Relaxed surfaces of GaNiF7 (P-1)

Miller indices refer to the conventional cell with roughly a = 4.9 Å, b = 5.2 Å, c = 8.8 Å, alpha = 87.7°, beta = 106.2°, gamma = 90.0°. A slab's termination, or an adsorbate's site, needn't be the most stable one. Unless it was free, the lattice is the bulk crystal's, which may come from another functional.

A (001) slab (28 F, 4 Ga and 4 Ni atoms), relaxed in r2SCAN+rVV10:
36
Lattice="4.7452 0 0 -0.0206 5.1134 0 0 0 28.9983" pbc="T T F"
F 3.003 1.223 6.966
F 1.832 3.76 7.193
F 4.483 3.017 8.249
F 0.414 0.334 8.287
Ga 3.526 1.358 8.605
Ni 1.191 3.922 8.762
F 1.97 2.388 9.252
F 2.638 4.841 9.287
F 4.135 1.529 10.395
F 0.471 4.104 10.476
F 1.97 0.785 11.586
F 2.63 3.237 11.617
Ni 3.415 1.71 12.111
Ga 1.076 4.276 12.267
F 4.216 0.184 12.59
F 0.115 2.625 12.614
F 2.756 1.864 13.676
F 1.642 4.384 13.897
F 0.536 1.573 15.101
F 4.167 4.093 15.322
F 2.727 0.66 16.409
F 2.063 3.333 16.384
Ga 1.102 1.681 16.731
Ni 3.508 4.247 16.887
F 0.228 0.059 17.413
F 4.292 2.72 17.381
F 1.706 1.853 18.523
F 2.788 4.428 18.603
F 4.285 1.117 19.711
F 0.207 3.569 19.747
Ni 0.987 2.035 20.236
Ga 3.397 4.599 20.393
F 1.784 0.509 20.711
F 2.44 2.94 20.749
F 0.346 2.197 21.805
F 3.92 4.734 22.032

A (001) slab (42 F, 6 Ga and 6 Ni atoms), relaxed in r2SCAN+rVV10 with the first 22 atoms held:
54
Lattice="4.7452 0 0 -0.0206 5.1134 0 0 0 37.1005" pbc="T T F"
F 2.755 1.885 13.688
F 1.648 4.4 13.906
F 0.53 1.557 15.092
F 4.168 4.072 15.31
F 2.726 0.638 16.396
F 2.062 3.31 16.371
Ga 1.101 1.658 16.722
Ni 3.507 4.225 16.874
F 0.227 0.036 17.402
F 4.291 2.698 17.37
F 1.707 1.83 18.512
F 2.785 4.408 18.588
F 4.286 1.089 19.699
F 0.201 3.54 19.731
Ni 0.986 2.013 20.226
Ga 3.391 4.581 20.379
F 1.787 0.487 20.705
F 2.43 2.929 20.729
F 0.324 2.166 21.79
F 3.962 4.681 22.008
F 2.845 1.838 23.195
F 1.737 4.353 23.413
F 3.001 1.245 6.979
F 1.832 3.782 7.205
F 0.414 0.356 8.299
F 4.484 3.038 8.261
Ga 3.525 1.379 8.617
Ni 1.19 3.943 8.774
F 1.97 2.41 9.263
F 2.638 4.862 9.3
F 4.134 1.551 10.407
F 0.47 4.125 10.486
F 1.97 0.807 11.597
F 2.63 3.258 11.628
Ni 3.415 1.732 12.123
Ga 1.076 4.3 12.277
F 4.217 0.206 12.601
F 0.114 2.647 12.626
F 0.296 0.919 24.499
F 4.378 3.591 24.474
Ga 3.417 1.939 24.823
Ni 1.077 4.506 24.977
F 2.543 0.318 25.504
F 1.862 2.98 25.473
F 4.022 2.114 26.614
F 0.358 4.687 26.693
F 1.854 1.377 27.801
F 2.522 3.829 27.838
Ni 3.302 2.295 28.327
Ga 0.967 4.859 28.483
F 4.099 0.769 28.801
F 0.009 3.2 28.84
F 2.661 2.456 29.895
F 1.491 4.994 30.122
